Relaxed structures: P63/mmc Zn(0001) on R-3c LaAlO3(0001)

8 cells of Zn(0001) on 2 of LaAlO3(0001), with [11-20] along [2-1-10]; the film is strained by +1.8% and +1.8% in the plane and −4.1% along its normal. The learned potential PET-MAD placed the film on the substrate, for up to three pairs of terminations. DFT then relaxed up to 6 Å on each side of the interface, with the rest of the substrate held and the rest of the film rigid, and the same atoms of each slab alone.

The interface (Al18La18O54Zn40), relaxed in r2SCAN+rVV10:
130
Lattice="-2.6748 4.6329 0 -8.0244 -4.6329 0 0 0 44.8" pbc="T T F"
O -5.95 2.6 6.613
La -5.327 -2.929 6.874
O -6.594 -0.942 7.038
O -9.304 -0.268 7.177
Al -8.057 -1.295 8.055
Al -5.385 3.041 8.152
O -6.782 -2.535 9.012
O -9.333 -2.216 9.037
La -10.658 -0.005 9.031
O -2.523 -0.035 8.95
O -4.114 2.171 9.007
O -4.148 -2.184 9.074
La -5.385 -0.006 9.118
O -7.773 -0.012 9.286
Al -2.652 1.532 10.005
Al -5.378 -3.07 10.197
La -8.071 -1.582 11.247
O -5.556 -1.486 11.2
O -3.944 0.643 11.19
O -1.303 0.866 11.23
O -2.798 3.088 11.191
La -2.634 -1.514 11.289
O -9.307 0.681 11.275
O -6.605 1.007 11.303
Al -5.362 0.017 12.32
Al 0 0.002 12.311
O -7.874 -3.089 13.409
La -5.35 -3.089 13.409
O -9.437 -0.902 13.409
O -4.087 -0.902 13.409
O -6.762 -0.642 13.409
O -1.413 -0.642 13.409
O -5.199 1.544 13.409
La -2.675 1.544 13.409
Al -8.024 -1.544 14.498
Al -2.675 -1.544 14.498
O -6.612 -2.186 15.587
O -8.175 0 15.587
La -5.35 0 15.587
O -2.825 0 15.587
La 0 0 15.587
O -6.612 2.186 15.587
O -1.262 2.186 15.587
O -3.937 2.447 15.587
Al -5.35 -3.089 16.676
Al -2.675 1.544 16.676
O -6.762 -3.73 17.765
La -8.024 -1.544 17.765
O -5.199 -1.544 17.765
La -2.675 -1.544 17.765
O -6.762 0.642 17.765
O -1.413 0.642 17.765
O -4.087 0.902 17.765
O -2.524 3.089 17.765
Al -5.35 0 18.854
Al 0 0 18.854
O -8.175 -3.089 19.943
La -5.35 -3.089 19.943
O -6.612 -0.902 19.943
O -9.287 -0.642 19.943
O -3.937 -0.642 19.943
O -5.5 1.544 19.943
La -2.675 1.544 19.943
O -3.937 3.73 19.943
Al -8.031 -1.537 21.043
Al -5.335 3.077 21.054
La -7.987 -4.607 22.11
O -7.92 0.026 22.119
La -5.377 -0.026 22.056
O -2.441 -0.043 22.149
O -4.097 2.078 22.082
O -1.402 2.429 22.097
O -6.739 -2.375 22.165
O -4.102 -2.157 22.175
Al -2.64 1.51 23.174
Al -5.381 -3.078 23.322
O -2.917 3.064 24.134
O -6.603 0.84 24.236
La -8.038 -1.509 24.328
O -3.857 0.533 24.273
O -9.377 0.635 24.278
La -5.326 3.024 24.349
O -1.192 1.017 24.351
O -5.495 -1.551 24.514
Al -5.341 0.071 25.174
Al -2.668 4.436 25.289
O -9.44 -1.131 26.264
O -1.464 -0.614 26.285
O -5.022 1.083 26.518
La -2.666 1.473 26.49
Zn -9.28 -0.809 28.384
Zn -5.384 1.395 28.53
Zn -4.02 3.773 28.806
Zn -8.004 1.408 29.028
Zn -8.03 -3.191 29.057
Zn -6.675 -0.881 29.073
Zn -3.976 -0.91 29.115
Zn -2.685 1.57 29.443
Zn -6.676 -2.47 31.341
Zn -5.345 -0.115 31.348
Zn -2.649 4.457 31.317
Zn -2.665 -0.164 31.411
Zn -8.016 -0.141 31.387
Zn -6.682 2.17 31.376
Zn -4.039 2.199 31.491
Zn -1.281 2.186 31.476
Zn -8.006 -3.225 33.654
Zn -9.343 -0.909 33.654
Zn -6.668 -0.909 33.654
Zn -3.994 -0.909 33.654
Zn -8.006 1.408 33.654
Zn -5.331 1.408 33.654
Zn -2.656 1.408 33.654
Zn -3.994 3.724 33.654
Zn -6.669 -2.447 35.886
Zn -8.006 -0.131 35.886
Zn -5.332 -0.131 35.886
Zn -2.657 -0.131 35.886
Zn -6.669 2.186 35.886
Zn -3.994 2.186 35.886
Zn -1.32 2.186 35.886
Zn -2.657 4.502 35.886
Zn -8.004 -3.214 38.205
Zn -9.342 -0.897 38.205
Zn -6.667 -0.897 38.205
Zn -3.992 -0.897 38.205
Zn -8.004 1.419 38.205
Zn -5.33 1.419 38.205
Zn -2.655 1.419 38.205
Zn -3.992 3.736 38.205

The strained slab of P63/mmc Zn(0001) alone (Zn40), relaxed in r2SCAN+rVV10:
40
Lattice="-2.6748 4.6329 0 -8.0244 -4.6329 0 0 0 22.4" pbc="T T F"
Zn -7.982 -3.303 6.65
Zn -9.319 -0.987 6.65
Zn -6.644 -0.987 6.65
Zn -3.97 -0.987 6.65
Zn -7.982 1.33 6.65
Zn -5.307 1.33 6.65
Zn -2.632 1.33 6.65
Zn -3.97 3.646 6.65
Zn -6.642 -2.534 8.971
Zn -7.979 -0.217 8.971
Zn -5.305 -0.217 8.971
Zn -2.63 -0.217 8.971
Zn -6.642 2.099 8.971
Zn -3.967 2.099 8.971
Zn -1.292 2.099 8.971
Zn -2.63 4.415 8.971
Zn -7.977 -3.307 11.2
Zn -9.315 -0.99 11.2
Zn -6.64 -0.99 11.2
Zn -3.965 -0.99 11.2
Zn -7.977 1.326 11.2
Zn -5.302 1.326 11.2
Zn -2.628 1.326 11.2
Zn -3.965 3.643 11.2
Zn -6.64 -2.529 13.431
Zn -7.978 -0.213 13.431
Zn -5.303 -0.213 13.431
Zn -2.628 -0.213 13.431
Zn -6.64 2.104 13.431
Zn -3.966 2.104 13.431
Zn -1.291 2.104 13.431
Zn -2.628 4.42 13.431
Zn -7.976 -3.296 15.75
Zn -9.313 -0.979 15.75
Zn -6.638 -0.979 15.75
Zn -3.963 -0.979 15.75
Zn -7.976 1.337 15.75
Zn -5.301 1.337 15.75
Zn -2.626 1.337 15.75
Zn -3.963 3.654 15.75
